Relaxed structures from a DFT study of these cases:
- an O vacancy near the interface of amorphous SiO2 on amorphous InGaZnO4
- an O vacancy with added 2 F near the interface of amorphous SiO2 on amorphous InGaZnO4

They can include metastable forms and reference structures, such as a clean host or a free molecule. Learned potentials proposed many of the starting structures, and made any amorphous part.

A periodic cell (F2Ga20In20O149Si35Zn20), relaxed in r2SCAN:
246
Lattice="11 0 0 0 11 0 0 0 26.3236" pbc="T T T"
O 4.806 10.335 0.017
Si 9.336 10.118 0.124
O 7.647 9.993 0.202
O 6.781 1.922 0.379
O 9.787 0.583 0.48
O 4.706 3.758 0.526
O 1.532 7.55 0.509
Zn 8.879 2.193 0.606
Ga 6.312 0.199 0.735
Zn 0.448 5.855 0.667
O 2.227 2.591 0.782
O 2.174 10.529 0.819
In 5.374 5.815 0.853
O 9.529 6.074 1.027
O 6.594 7.504 1.121
O 10.001 9.054 1.184
In 8.573 7.62 1.883
Ga 0.906 8.732 1.936
Zn 2.979 3.946 2.053
In 1.927 1.053 2.22
O 9.049 3.263 2.198
O 1.052 4.775 2.245
O 6.056 10.812 2.491
O 4.309 5.423 2.649
Zn 4.625 9.401 2.714
O 2.719 8.484 2.833
Ga 10.685 3.638 2.896
O 10.977 7.497 3.112
O 0.747 10.275 3.135
O 6.004 2.857 3.159
O 0.457 2.041 3.34
O 3.525 10.952 3.361
Zn 7.862 2.505 3.482
O 3.146 2.566 3.479
Zn 3.662 7.009 3.737
O 8.145 8.56 3.679
Ga 5.557 4.529 3.772
O 7.014 5.642 3.927
Zn 7.407 10.308 3.865
In 5.048 1.229 4.029
Zn 0.779 5.928 3.971
O 8.56 0.841 4.232
Ga 2.25 9.862 4.163
O 5.135 8.232 4.263
O 10.35 4.535 4.537
In 10.644 0.622 4.658
In 9.944 8.188 4.796
O 2.437 6.14 4.934
Zn 6.826 7.41 4.89
Ga 2.559 2.214 5.2
O 6.173 10.896 5.287
O 1.747 0.566 5.412
O 4.77 4.578 5.443
In 8.382 4.941 5.407
O 7.286 3.141 5.576
O 2.632 9.013 5.713
O 10.543 9.854 5.77
O 4.262 1.893 5.939
O 8.593 6.963 5.863
Zn 5.04 9.319 5.975
O 0.196 6.996 6.094
O 10.112 1.859 6.32
O 1.869 3.567 6.296
Ga 3.167 4.985 6.285
In 7.929 1.231 6.365
Zn 10.866 3.655 6.357
Ga 1.895 7.527 6.521
Ga 5.63 3.493 6.733
O 6.216 7.934 6.944
O 9.446 4.773 7.303
In 1.994 10.482 7.27
O 3.016 6.387 7.446
Ga 10.005 6.622 7.505
O 8.147 10.505 7.508
O 6.141 1.818 7.615
O 4.24 10.133 7.57
Ga 4.512 0.951 7.684
O 6.599 4.897 7.654
Zn 10.025 9.837 7.653
O 4.013 3.908 7.907
Ga 7.517 8.814 7.903
O 2.746 1.262 8.22
O 1.564 8.608 8.186
O 9.223 8.119 8.285
Zn 10.366 1.658 8.356
Ga 2.398 3.042 8.447
Zn 5.654 6.58 8.352
O 8.495 2.213 8.456
O 0.316 10.99 8.479
Ga 7.952 4.012 8.618
O 0.557 3.252 8.748
O 0.361 6.151 8.777
Ga 6.838 1.433 9.397
In 2.283 6.948 9.403
O 4.356 7.59 9.477
O 6.839 9.031 9.618
O 5.037 0.68 9.679
Ga 10.762 4.674 9.659
In 4.763 9.572 9.742
O 6.62 3.261 9.934
Zn 4.842 4.088 9.853
O 8.93 4.899 9.931
Zn 0.91 9.617 9.992
O 3.129 3.026 10.247
O 6.253 6.029 10.435
O 3.444 5.546 10.593
O 2.836 10.074 10.704
O 7.658 0.651 10.847
In 3.112 1.089 10.914
In 8.339 9.586 10.938
O 10.289 10.282 10.856
O 1.381 7.964 11.113
Ga 7.904 5.811 11.236
O 0.499 4.956 11.335
Ga 4.763 6.688 11.322
O 9.729 2.492 11.399
Zn 2.329 4.246 11.525
O 8.932 7.274 11.682
Ga 10.528 0.866 11.804
In 7.705 2.605 11.821
O 1.234 1.56 11.89
O 4.768 8.466 12.006
O 5.693 2.479 12.386
In 0.137 6.881 12.384
Zn 10.48 3.843 12.596
O 7.616 4.599 12.598
In 2.69 8.877 12.702
O 7.557 9.463 12.872
O 3.566 1.059 13.001
O 4.564 5.661 13.078
O 9.885 0.037 13.407
O 2.191 6.8 13.447
Si 5.045 1.498 13.541
O 2.432 4.109 13.45
Ga 5.748 9.142 13.517
Zn 8.492 7.86 13.571
O 5.874 0.1 13.698
O 10.232 5.495 13.683
O 10.382 8.372 13.71
O 1.344 10.141 13.665
Zn 7.863 0.181 13.829
In 1.846 1.986 13.9
In 5.948 4.165 13.911
Si 3.123 5.542 13.916
O 8.158 2.107 14.027
O 10.801 2.667 14.09
Si 10.826 9.877 14.116
O 6.622 7.67 14.381
O 4.059 9.05 14.455
O 4.96 2.509 14.78
Si 9.434 2.552 14.96
Si 9.77 5.462 15.234
O 3.503 5.447 15.498
O 8.64 6.634 15.451
O 9.121 4.024 15.573
O 6.374 5.224 15.562
Si 6.982 6.676 15.632
O 10.433 10.041 15.703
O 1.86 1.79 15.876
Si 3.984 9.49 16.027
O 9.66 1.534 16.189
O 0.042 5.752 16.176
O 5.349 10.334 16.247
O 2.614 10.27 16.327
O 7.883 10.665 16.256
Si 9.468 10.986 16.583
Si 2.294 0.734 16.972
O 6.598 7.378 17.036
Si 6.512 0 17.115
Si 3.64 4.984 17.057
O 4.106 8.287 17.084
O 6.245 1.592 17.215
O 4.412 3.596 17.296
O 2.115 4.863 17.601
Si 0.659 5.561 17.648
O 3.676 1.114 17.71
Si 4.857 2.172 17.835
Si 5.218 7.431 17.895
O 4.48 6.005 18.002
O 1.184 0.634 18.144
O 9.725 10.797 18.156
O 0.802 7.051 18.287
O 10.665 4.649 18.544
O 6.587 10.42 18.622
Si 10.825 0.659 18.994
O 10.197 2.131 19.214
O 5.694 8.071 19.32
F 5.117 2.13 19.413
F 6.098 4.277 19.651
O 2.787 8.148 19.747
Si 10.508 3.607 19.768
Si 1.36 7.384 19.759
Si 5.933 9.602 19.853
O 3.373 3.912 20.248
O 4.445 10.097 20.29
O 0.067 10.985 20.429
O 1.569 5.98 20.509
O 0.873 3.494 20.629
O 0.334 8.348 20.564
O 9.309 4.138 20.74
Si 4.903 4.237 20.68
Si 3.409 9.051 20.949
Si 2.054 4.522 20.98
O 4.758 5.807 21.027
O 6.8 9.777 21.203
Si 0.619 9.767 21.315
O 2.205 9.89 21.615
O 5.28 3.336 21.962
O 4.099 8.085 22.078
Si 8.991 4.021 22.315
Si 4.954 6.729 22.303
O 6.53 7.027 22.43
O 7.782 3.004 22.6
O 2.283 4.692 22.574
O 6.141 0.928 22.702
O 10.897 9.817 22.74
Si 6.816 10.442 22.708
Si 6.275 2.518 22.936
O 8.947 8.09 22.853
O 8.593 5.46 23.03
O 8.4 10.672 23.035
O 10.348 3.559 23.055
Si 7.904 6.935 23.236
Si 9.476 9.532 23.409
O 4.475 5.828 23.594
O 6.161 9.49 23.823
Si 2.999 5.176 23.926
O 5.866 2.899 24.466
Si 10.66 3.503 24.645
O 2.28 6.457 24.651
O 7.615 6.987 24.841
O 0.817 2.41 24.895
O 2.995 3.835 24.855
O 9.711 9.5 24.997
O 2.828 9.175 25.073
O 3.084 1.031 25.157
O 9.204 3.208 25.335
O 10.96 4.991 25.257
Si 2.331 2.469 25.487
In 8.746 5.314 25.637
In 6.178 8.521 25.613
Si 2.715 7.651 25.678
Si 3.199 10.556 25.894
Si 6.013 3.238 26.045
O 4.263 7.327 26.162
O 6.919 4.591 26.274

A periodic cell (F2Ga20In20O149Si35Zn20), relaxed in r2SCAN:
246
Lattice="11 0 0 0 11 0 0 0 26.3236" pbc="T T T"
Si 9.323 10.082 0.104
O 4.757 10.309 0.063
O 7.632 9.966 0.186
O 9.778 0.548 0.454
O 6.743 1.889 0.492
O 1.554 7.488 0.535
Zn 8.852 2.141 0.633
O 4.647 3.735 0.611
Zn 0.462 5.786 0.571
Ga 6.285 0.144 0.746
O 2.151 2.522 0.73
O 2.109 10.445 0.818
In 5.404 5.797 0.93
O 9.562 6.008 1.017
O 6.686 7.442 1.117
O 10.012 9.031 1.163
In 8.659 7.569 1.913
Ga 0.92 8.73 1.909
Zn 2.996 3.887 1.985
In 1.892 1.017 2.198
O 9.042 3.24 2.201
O 1.064 4.742 2.197
O 6.053 10.768 2.509
O 4.305 5.419 2.685
Zn 4.605 9.383 2.709
O 2.712 8.467 2.842
Ga 10.691 3.623 2.868
O 10.951 7.487 3.091
O 0.731 10.256 3.141
O 6 2.848 3.187
O 0.446 2.023 3.335
O 3.507 10.942 3.334
O 3.14 2.546 3.449
Zn 7.855 2.478 3.478
O 8.163 8.546 3.681
Ga 5.545 4.516 3.797
Zn 3.667 7.002 3.754
O 7.011 5.627 3.918
Zn 0.798 5.917 3.904
Zn 7.4 10.283 3.881
In 5.033 1.207 4.016
O 8.552 0.825 4.243
Ga 2.241 9.858 4.161
O 5.142 8.224 4.264
O 10.362 4.532 4.506
In 10.638 0.615 4.666
In 9.957 8.18 4.802
O 2.415 6.146 4.935
Zn 6.833 7.403 4.879
Ga 2.557 2.22 5.178
O 6.162 10.894 5.296
O 1.753 0.567 5.4
In 8.401 4.928 5.368
O 4.76 4.594 5.463
O 7.278 3.146 5.602
O 2.668 9.017 5.707
O 10.589 9.84 5.771
O 4.264 1.905 5.927
O 8.591 6.947 5.856
Zn 5.028 9.316 5.98
O 0.194 6.993 6.099
O 10.097 1.857 6.325
O 1.853 3.569 6.261
Zn 10.865 3.648 6.334
Ga 3.142 4.98 6.288
In 7.911 1.227 6.37
Ga 1.9 7.529 6.499
Ga 5.62 3.491 6.732
O 6.216 7.941 6.945
O 9.431 4.755 7.282
In 1.996 10.486 7.255
O 3.045 6.404 7.434
Ga 9.998 6.605 7.497
O 8.179 10.488 7.473
O 6.127 1.823 7.64
Zn 10.047 9.804 7.646
O 4.252 10.147 7.59
Ga 4.498 0.968 7.678
O 6.555 4.886 7.694
O 3.979 3.9 7.913
Ga 7.519 8.82 7.901
O 2.739 1.264 8.2
O 1.558 8.612 8.152
Zn 5.612 6.601 8.319
O 9.216 8.101 8.286
Zn 10.351 1.648 8.354
O 8.477 2.212 8.482
Ga 2.393 3.024 8.496
O 0.318 10.988 8.466
Ga 7.951 4.018 8.604
O 0.556 3.231 8.762
O 0.364 6.123 8.754
Ga 6.81 1.465 9.432
In 2.264 6.963 9.378
O 4.339 7.637 9.473
O 6.847 9.098 9.611
O 5.021 0.722 9.729
Ga 10.774 4.659 9.665
Zn 4.838 4.135 9.811
In 4.765 9.617 9.758
O 8.939 4.916 9.903
O 6.606 3.283 9.983
Zn 0.915 9.668 9.984
O 3.146 3.033 10.284
O 6.253 6.082 10.413
O 3.456 5.567 10.563
O 2.843 10.134 10.745
O 10.291 10.358 10.839
O 7.625 0.701 10.902
In 8.354 9.631 10.93
In 3.166 1.13 11.044
O 1.353 8.008 11.039
Ga 7.923 5.878 11.167
O 0.52 4.969 11.33
Ga 4.755 6.758 11.271
O 9.775 2.526 11.398
Zn 2.36 4.283 11.553
O 8.941 7.332 11.644
Ga 10.58 0.908 11.826
In 7.747 2.651 11.828
O 1.28 1.617 11.97
O 4.789 8.526 11.989
In 0.113 6.911 12.324
O 7.661 4.666 12.535
O 5.728 2.599 12.584
Zn 10.519 3.856 12.621
In 2.704 8.894 12.668
O 7.561 9.485 12.854
O 4.518 5.774 13.056
O 3.627 1.22 13.154
O 2.133 6.867 13.315
O 9.935 0.054 13.403
O 2.467 4.18 13.492
Ga 5.747 9.172 13.545
Zn 8.507 7.895 13.572
O 1.39 10.167 13.606
O 5.917 0.129 13.736
Si 5.128 1.531 13.688
O 10.218 5.508 13.656
O 10.399 8.399 13.659
Zn 7.929 0.184 13.756
In 5.967 4.353 13.76
Si 3.069 5.672 13.908
In 1.83 2.05 14
O 8.189 2.091 13.974
O 10.802 2.688 14.137
Si 10.889 9.886 14.086
O 6.628 7.713 14.364
O 4.053 9.074 14.452
O 5.191 2.473 15.013
Si 9.416 2.514 14.983
Si 9.719 5.437 15.197
O 8.597 6.616 15.395
O 9.06 4.002 15.539
O 6.265 5.293 15.457
O 3.304 5.822 15.49
Si 6.951 6.705 15.609
O 10.598 10.025 15.671
O 1.899 1.782 15.949
Si 4.086 9.45 16.055
O 9.625 1.451 16.168
O 10.96 5.737 16.161
O 5.591 10.033 16.21
O 8.127 10.344 16.533
O 2.861 10.396 16.456
Si 9.655 10.9 16.643
O 3.959 3.631 16.742
O 6.539 1.385 16.814
Si 5.22 2.494 16.777
Si 3.475 5.1 16.966
O 6.593 7.322 17.047
Si 2.657 0.915 17.052
O 4.079 8.202 17.07
Si 6.66 10.843 17.113
O 4.166 1.361 17.439
F 6.225 3.576 17.412
O 2.004 5.072 17.667
Si 0.493 5.606 17.669
Si 5.195 7.348 17.883
O 4.476 5.911 17.979
O 10.26 10.754 18.122
O 0.467 7.093 18.321
O 1.681 0.878 18.363
O 10.52 4.643 18.54
O 6.511 10.436 18.683
Si 0.212 0.725 19.009
O 10.344 2.087 19.125
O 5.657 8.011 19.305
O 2.579 8.15 19.61
F 5.441 3.044 19.711
Si 10.372 3.567 19.734
Si 1.127 7.442 19.74
Si 5.861 9.548 19.855
O 4.349 9.966 20.296
O 3.129 4.01 20.421
O 0.392 0.098 20.484
O 1.361 6.078 20.567
O 0.168 8.455 20.558
O 0.642 3.589 20.725
O 9.073 3.918 20.663
Si 4.676 3.857 20.8
O 5.259 5.356 20.946
Si 3.338 8.847 20.868
Si 1.794 4.623 21.084
O 6.703 9.708 21.228
Si 0.649 9.784 21.366
O 4.058 7.679 21.755
O 2.215 9.597 21.759
Si 5.032 6.444 22.119
O 4.852 3.041 22.184
Si 8.792 3.909 22.253
O 6.503 6.999 22.433
O 7.469 3.046 22.578
O 1.986 4.759 22.679
O 10.832 9.9 22.736
Si 6.728 10.337 22.74
O 6.042 0.807 22.804
O 8.945 8.041 22.837
O 8.563 5.405 22.903
Si 6.059 2.394 23.043
O 10.114 3.374 23.017
O 8.306 10.593 23.067
Si 7.903 6.867 23.187
O 4.41 5.627 23.409
Si 9.437 9.495 23.396
O 6.071 9.37 23.841
Si 2.949 5.083 23.917
O 5.765 2.764 24.596
Si 10.555 3.426 24.577
O 0.746 2.362 24.817
O 2.979 3.714 24.804
O 2.354 6.349 24.756
O 7.63 6.889 24.802
O 9.684 9.441 24.986
O 2.994 0.933 25.134
O 2.836 9.091 25.09
O 10.887 4.929 25.156
Si 2.252 2.382 25.434
O 9.137 3.157 25.36
In 6.223 8.433 25.619
In 8.705 5.252 25.662
Si 2.758 7.583 25.727
Si 3.16 10.485 25.903
Si 5.95 3.18 26.143
O 4.314 7.289 26.207
O 6.865 4.536 26.311

A periodic cell (F2Ga20In20O149Si35Zn20, charge +2), relaxed in r2SCAN:
246
Lattice="11 0 0 0 11 0 0 0 26.3236" pbc="T T T"
Si 9.311 10.082 0.121
O 7.619 9.959 0.198
O 4.695 10.271 0.195
O 9.754 0.542 0.528
O 6.724 1.884 0.451
O 1.56 7.463 0.54
Zn 8.825 2.141 0.636
O 4.642 3.734 0.605
Zn 0.47 5.775 0.563
Ga 6.273 0.144 0.737
O 2.142 2.502 0.739
O 2.024 10.398 0.822
In 5.414 5.782 0.92
O 9.566 5.974 1.036
O 6.684 7.434 1.152
O 10.009 9.022 1.166
In 8.667 7.551 1.916
Ga 0.925 8.753 1.869
Zn 3.013 3.876 1.963
In 1.865 1.009 2.189
O 9.055 3.22 2.219
O 1.084 4.739 2.2
O 6.07 10.817 2.517
Zn 4.596 9.415 2.604
O 4.314 5.428 2.685
O 2.713 8.477 2.826
Ga 10.705 3.632 2.868
O 10.968 7.499 3.085
O 6.027 2.877 3.193
O 0.722 10.26 3.166
O 3.5 10.956 3.298
O 0.474 2.046 3.373
O 3.171 2.558 3.447
Zn 7.868 2.483 3.505
Zn 3.69 7.022 3.718
O 8.186 8.568 3.686
Ga 5.559 4.543 3.791
O 7.025 5.66 3.926
Zn 0.832 5.932 3.865
Zn 7.403 10.298 3.864
In 5.022 1.236 3.977
Ga 2.26 9.854 4.135
O 5.154 8.273 4.207
O 8.562 0.828 4.276
O 10.372 4.556 4.5
In 10.659 0.613 4.669
Zn 6.848 7.443 4.84
In 9.994 8.201 4.792
O 2.432 6.185 4.94
Ga 2.559 2.239 5.161
O 6.164 10.929 5.277
O 1.774 0.583 5.41
In 8.417 4.955 5.357
O 4.782 4.621 5.463
O 7.304 3.165 5.619
O 2.703 9.045 5.699
O 10.603 9.854 5.799
O 4.275 1.93 5.928
O 8.623 6.974 5.864
Zn 5.021 9.36 5.915
O 0.23 7.03 6.116
O 1.855 3.595 6.233
O 10.123 1.863 6.336
Zn 10.875 3.67 6.3
Ga 3.149 4.978 6.267
In 7.917 1.23 6.378
Ga 1.955 7.538 6.463
Ga 5.628 3.494 6.72
O 6.205 7.962 6.854
In 2.015 10.507 7.243
O 9.44 4.769 7.28
O 3.191 6.457 7.396
Ga 10.012 6.625 7.485
O 8.144 10.481 7.492
O 6.141 1.832 7.645
Zn 10.017 9.828 7.647
O 4.284 10.157 7.566
Ga 4.515 0.978 7.656
O 6.506 4.895 7.727
O 3.971 3.936 7.912
Ga 7.505 8.779 7.883
Zn 5.316 6.604 8.013
O 2.769 1.266 8.244
O 1.609 8.632 8.16
Zn 10.383 1.68 8.339
O 9.221 8.111 8.3
O 8.505 2.216 8.467
Ga 2.436 3.038 8.54
O 0.321 10.994 8.471
Ga 7.949 4.032 8.589
O 0.404 6.121 8.726
O 0.595 3.232 8.787
Ga 6.851 1.438 9.418
In 2.273 6.976 9.368
O 4.377 7.619 9.462
Ga 10.781 4.672 9.644
O 6.854 9.042 9.6
O 5.07 0.694 9.742
In 4.786 9.602 9.74
Zn 4.93 4.214 9.816
O 8.945 4.934 9.884
Zn 0.943 9.66 9.948
O 6.66 3.245 9.988
O 3.23 3.06 10.308
O 3.389 5.615 10.575
O 6.187 5.903 10.585
O 2.853 10.133 10.724
O 10.322 10.324 10.809
O 7.684 0.662 10.896
In 8.393 9.54 10.885
In 3.215 1.132 11.009
O 1.345 8.026 11.038
Ga 7.923 5.849 11.174
O 0.498 4.969 11.329
Ga 4.731 6.764 11.271
O 9.795 2.513 11.377
Zn 2.351 4.284 11.538
O 8.927 7.324 11.64
Ga 10.605 0.894 11.779
In 7.764 2.632 11.813
O 1.305 1.598 11.918
O 4.771 8.53 11.99
In 0.117 6.91 12.325
O 5.752 2.614 12.608
Zn 10.479 3.872 12.611
O 7.778 4.629 12.565
In 2.699 8.91 12.664
O 7.558 9.463 12.809
O 3.642 1.23 13.142
O 4.486 5.782 13.067
O 9.941 0.044 13.348
O 2.118 6.885 13.332
O 2.438 4.183 13.486
Ga 5.737 9.178 13.529
Zn 7.939 0.175 13.638
Zn 8.504 7.896 13.581
O 10.391 8.404 13.646
O 1.393 10.179 13.618
O 5.93 0.123 13.709
Si 5.14 1.529 13.689
In 6.002 4.412 13.676
O 10.249 5.511 13.668
In 1.823 2.046 13.943
Si 3.042 5.668 13.905
O 8.185 2.055 13.968
O 10.788 2.672 14.099
Si 10.883 9.89 14.072
O 6.633 7.752 14.377
O 4.051 9.097 14.468
O 5.209 2.415 15.047
Si 9.413 2.502 14.965
Si 9.714 5.429 15.196
O 6.206 5.327 15.402
O 8.576 6.601 15.373
O 9.046 3.991 15.505
O 3.265 5.805 15.499
Si 6.933 6.713 15.606
O 10.576 10.042 15.651
O 1.883 1.8 15.904
Si 4.106 9.454 16.069
O 9.621 1.46 16.169
O 10.934 5.728 16.183
O 5.606 10.043 16.232
O 2.928 10.454 16.505
O 8.126 10.366 16.573
O 3.987 3.666 16.733
Si 9.658 10.911 16.651
Si 5.253 2.521 16.756
Si 2.588 0.953 17.047
O 6.436 1.342 17.009
Si 3.427 5.135 16.988
O 6.578 7.3 17.055
O 4.083 8.211 17.087
F 6.312 3.617 17.243
Si 6.671 10.784 17.191
O 4.071 1.533 17.47
O 1.97 5.024 17.675
Si 0.456 5.587 17.694
Si 5.189 7.342 17.908
O 4.444 5.913 17.988
O 10.27 10.749 18.12
O 1.633 0.936 18.35
O 0.47 7.073 18.335
O 10.49 4.619 18.55
O 6.526 10.354 18.74
Si 0.177 0.737 19.033
O 10.277 2.073 19.154
O 5.651 7.96 19.339
F 5.399 3.153 19.586
O 2.568 8.097 19.651
Si 10.349 3.557 19.762
Si 1.097 7.425 19.773
Si 5.85 9.488 19.917
O 4.333 9.923 20.309
O 3.123 4.074 20.411
O 0.411 0.101 20.488
O 1.276 6.059 20.609
O 0.144 8.467 20.555
O 0.65 3.548 20.71
O 9.069 3.946 20.693
Si 4.676 3.895 20.76
Si 3.318 8.814 20.904
O 5.285 5.378 20.951
Si 1.769 4.612 21.1
O 6.677 9.654 21.29
Si 0.636 9.784 21.377
O 4.05 7.663 21.801
O 2.195 9.576 21.78
O 4.873 3.017 22.097
Si 5.031 6.43 22.152
Si 8.788 3.906 22.283
O 6.491 6.996 22.503
O 7.471 3.033 22.589
O 1.964 4.72 22.695
O 10.805 9.921 22.734
O 6.019 0.8 22.799
Si 6.698 10.329 22.785
O 8.942 8.04 22.864
Si 6.046 2.389 23.016
O 10.117 3.361 23.027
O 8.557 5.393 22.964
O 8.275 10.586 23.105
Si 7.907 6.865 23.226
O 4.401 5.575 23.411
Si 9.425 9.503 23.412
Si 2.94 5.04 23.924
O 6.02 9.402 23.908
O 5.72 2.776 24.561
Si 10.558 3.395 24.586
O 0.736 2.318 24.829
O 2.971 3.669 24.806
O 2.357 6.306 24.771
O 7.654 6.902 24.845
O 9.693 9.471 25
O 2.834 9.06 25.103
O 2.987 0.891 25.173
O 10.891 4.896 25.171
Si 2.242 2.345 25.44
O 9.137 3.133 25.369
In 6.231 8.405 25.64
In 8.714 5.234 25.661
Si 2.763 7.548 25.729
Si 3.123 10.442 25.936
Si 5.931 3.178 26.107
O 4.322 7.268 26.208
O 6.86 4.525 26.282

A periodic cell (F2Ga20In20O149Si35Zn20, charge +2), relaxed in r2SCAN:
246
Lattice="11 0 0 0 11 0 0 0 26.3236" pbc="T T T"
Si 9.328 10.077 0.126
O 4.735 10.262 0.133
O 7.637 9.956 0.21
O 9.785 0.531 0.535
O 6.749 1.882 0.452
O 1.562 7.462 0.525
Zn 8.853 2.129 0.602
O 4.664 3.714 0.603
Zn 0.466 5.774 0.569
Ga 6.287 0.142 0.734
O 2.155 2.498 0.735
O 2.068 10.399 0.812
In 5.414 5.771 0.902
O 9.557 5.978 1.013
O 6.659 7.437 1.151
O 10.018 9.005 1.163
In 8.647 7.549 1.889
Ga 0.922 8.726 1.873
Zn 3.014 3.869 1.96
In 1.865 0.993 2.176
O 9.07 3.222 2.182
O 1.084 4.73 2.198
O 6.051 10.81 2.508
Zn 4.594 9.399 2.63
O 4.307 5.414 2.672
O 2.709 8.462 2.828
Ga 10.714 3.612 2.855
O 10.97 7.475 3.077
O 0.715 10.244 3.148
O 6.028 2.864 3.203
O 3.492 10.943 3.307
O 0.479 2.028 3.372
Zn 7.865 2.447 3.416
O 3.167 2.549 3.441
Zn 3.681 7.004 3.716
O 8.178 8.565 3.662
Ga 5.546 4.531 3.788
O 7.011 5.647 3.897
Zn 0.818 5.911 3.875
Zn 7.395 10.294 3.851
In 5.01 1.228 3.98
Ga 2.245 9.843 4.134
O 8.548 0.834 4.248
O 5.146 8.255 4.217
O 10.373 4.52 4.494
In 10.636 0.603 4.663
Zn 6.85 7.435 4.819
In 9.983 8.188 4.769
O 2.423 6.165 4.944
Ga 2.529 2.214 5.143
In 8.418 4.929 5.302
O 6.165 10.934 5.277
O 1.743 0.561 5.404
O 4.767 4.621 5.463
O 7.263 3.183 5.668
O 2.686 9.034 5.697
O 8.614 6.948 5.821
O 10.585 9.838 5.783
O 4.241 1.908 5.918
Zn 5.029 9.366 5.918
O 0.221 7.018 6.094
O 1.817 3.567 6.224
O 10.072 1.822 6.348
Zn 10.83 3.623 6.321
Ga 3.12 4.947 6.259
In 7.872 1.221 6.36
Ga 1.943 7.524 6.459
Ga 5.602 3.491 6.721
O 6.213 7.971 6.848
O 9.397 4.759 7.248
In 1.974 10.478 7.239
O 3.21 6.447 7.383
Ga 9.997 6.598 7.453
O 8.12 10.479 7.497
Ga 4.475 0.958 7.645
O 6.089 1.835 7.649
Zn 9.987 9.808 7.625
O 4.278 10.131 7.585
O 6.406 4.902 7.811
O 3.898 3.893 7.884
Zn 5.251 6.613 7.9
Ga 7.496 8.775 7.91
O 2.722 1.231 8.215
O 1.625 8.596 8.159
O 9.213 8.082 8.269
Zn 10.301 1.63 8.368
O 8.441 2.242 8.483
Ga 2.348 2.993 8.485
O 0.279 10.956 8.481
Ga 7.902 4.049 8.588
O 0.515 3.204 8.739
O 0.439 6.085 8.669
Ga 6.793 1.49 9.416
In 2.297 6.945 9.359
O 4.461 7.571 9.485
Ga 10.78 4.671 9.61
O 6.865 9.015 9.641
O 5.02 0.711 9.744
Zn 4.803 4.096 9.766
O 8.942 5.018 9.79
In 4.788 9.603 9.755
O 6.588 3.286 10.04
Zn 0.928 9.637 9.96
O 3.105 3.038 10.271
O 3.457 5.557 10.548
O 2.83 10.122 10.711
O 7.619 0.648 10.846
In 8.374 9.595 10.94
O 10.329 10.296 10.874
In 3.178 1.121 11.012
O 1.39 7.985 11.027
Ga 8.111 5.846 11.219
O 0.436 4.961 11.317
O 6.278 5.872 11.264
Ga 4.71 6.809 11.288
O 9.762 2.439 11.364
Zn 2.296 4.294 11.53
O 9.015 7.361 11.678
Ga 10.614 0.868 11.844
O 1.297 1.586 11.94
In 7.742 2.478 11.908
O 4.761 8.603 11.967
In 0.132 6.944 12.35
O 8.142 4.496 12.514
Zn 10.278 3.923 12.582
In 2.7 8.934 12.679
O 5.79 2.739 12.753
O 7.598 9.487 12.883
O 3.649 1.337 13.102
O 4.361 5.949 13.084
In 6.103 4.763 13.227
O 9.948 0.045 13.424
O 2.041 6.958 13.415
O 2.405 4.241 13.478
Ga 5.744 9.22 13.504
O 5.934 0.168 13.589
Zn 8.532 7.931 13.63
Si 5.134 1.572 13.724
O 10.335 5.546 13.712
O 10.42 8.419 13.721
O 1.414 10.196 13.651
Zn 7.944 0.109 13.943
In 1.824 2.127 13.936
Si 2.972 5.726 13.94
O 10.772 2.719 14.044
O 8.199 2.014 14.066
Si 10.913 9.905 14.129
O 6.591 7.756 14.361
O 4.067 9.148 14.468
Si 9.447 2.543 14.984
O 6.263 5.246 15.149
O 5.104 2.126 15.209
Si 9.737 5.47 15.21
O 8.56 6.615 15.326
O 9.093 4.028 15.532
O 3.205 5.822 15.536
Si 6.901 6.644 15.522
O 10.623 10.077 15.717
O 1.861 1.804 15.894
Si 4.136 9.501 16.067
O 9.749 1.545 16.21
O 10.911 5.818 16.23
O 5.624 10.139 16.198
O 8.102 10.567 16.379
O 2.959 10.485 16.541
Si 9.676 10.99 16.645
O 3.958 3.671 16.735
Si 5.198 2.503 16.817
Si 3.367 5.13 17.006
O 6.545 7.138 17.005
Si 2.527 0.966 17.064
F 6.297 3.637 17.105
O 4.154 8.254 17.08
Si 6.685 10.82 17.2
O 6.329 1.36 17.346
O 3.95 1.62 17.601
O 1.918 4.974 17.695
Si 0.431 5.611 17.728
Si 5.193 7.303 17.892
O 4.367 5.922 18.004
O 10.11 10.774 18.169
O 1.508 0.891 18.316
O 0.511 7.089 18.374
O 10.441 4.657 18.57
O 6.71 10.178 18.675
Si 0.078 0.738 19.058
O 10.219 2.099 19.192
O 5.705 7.887 19.321
F 5.462 3.218 19.553
O 2.63 8.123 19.639
Si 10.322 3.59 19.778
Si 1.175 7.429 19.795
Si 5.951 9.415 19.88
O 4.442 9.918 20.23
O 3.137 3.985 20.396
O 0.338 0.098 20.506
O 1.391 6.057 20.606
O 0.226 8.453 20.6
O 0.645 3.572 20.692
Si 4.698 3.895 20.743
O 9.061 4 20.725
O 5.229 5.406 20.934
Si 3.39 8.867 20.87
Si 1.808 4.584 21.086
O 6.753 9.614 21.261
Si 0.685 9.8 21.388
O 2.275 9.684 21.71
O 4.097 7.727 21.806
O 4.934 3.014 22.072
Si 5.038 6.455 22.146
Si 8.811 3.92 22.317
O 6.524 6.967 22.475
O 7.512 3.027 22.625
O 6.077 0.782 22.749
O 2.002 4.683 22.681
Si 6.77 10.315 22.747
O 10.891 9.88 22.774
O 8.975 8.032 22.868
Si 6.084 2.368 23.005
O 10.16 3.375 23.02
O 8.577 5.391 23.037
O 8.349 10.586 23.052
Si 7.92 6.878 23.242
O 4.41 5.602 23.407
Si 9.477 9.493 23.41
Si 2.953 5.048 23.916
O 6.103 9.389 23.875
O 5.724 2.725 24.553
Si 10.59 3.398 24.583
O 2.35 6.321 24.737
O 0.765 2.318 24.82
O 2.993 3.686 24.816
O 7.65 6.929 24.856
O 9.704 9.473 25.002
O 2.844 9.063 25.084
O 3.014 0.9 25.16
O 10.918 4.894 25.177
O 9.159 3.13 25.345
Si 2.268 2.351 25.437
In 8.723 5.232 25.631
In 6.218 8.423 25.638
Si 2.761 7.55 25.711
Si 3.148 10.445 25.914
Si 5.945 3.163 26.09
O 6.861 4.523 26.234
O 4.317 7.258 26.189
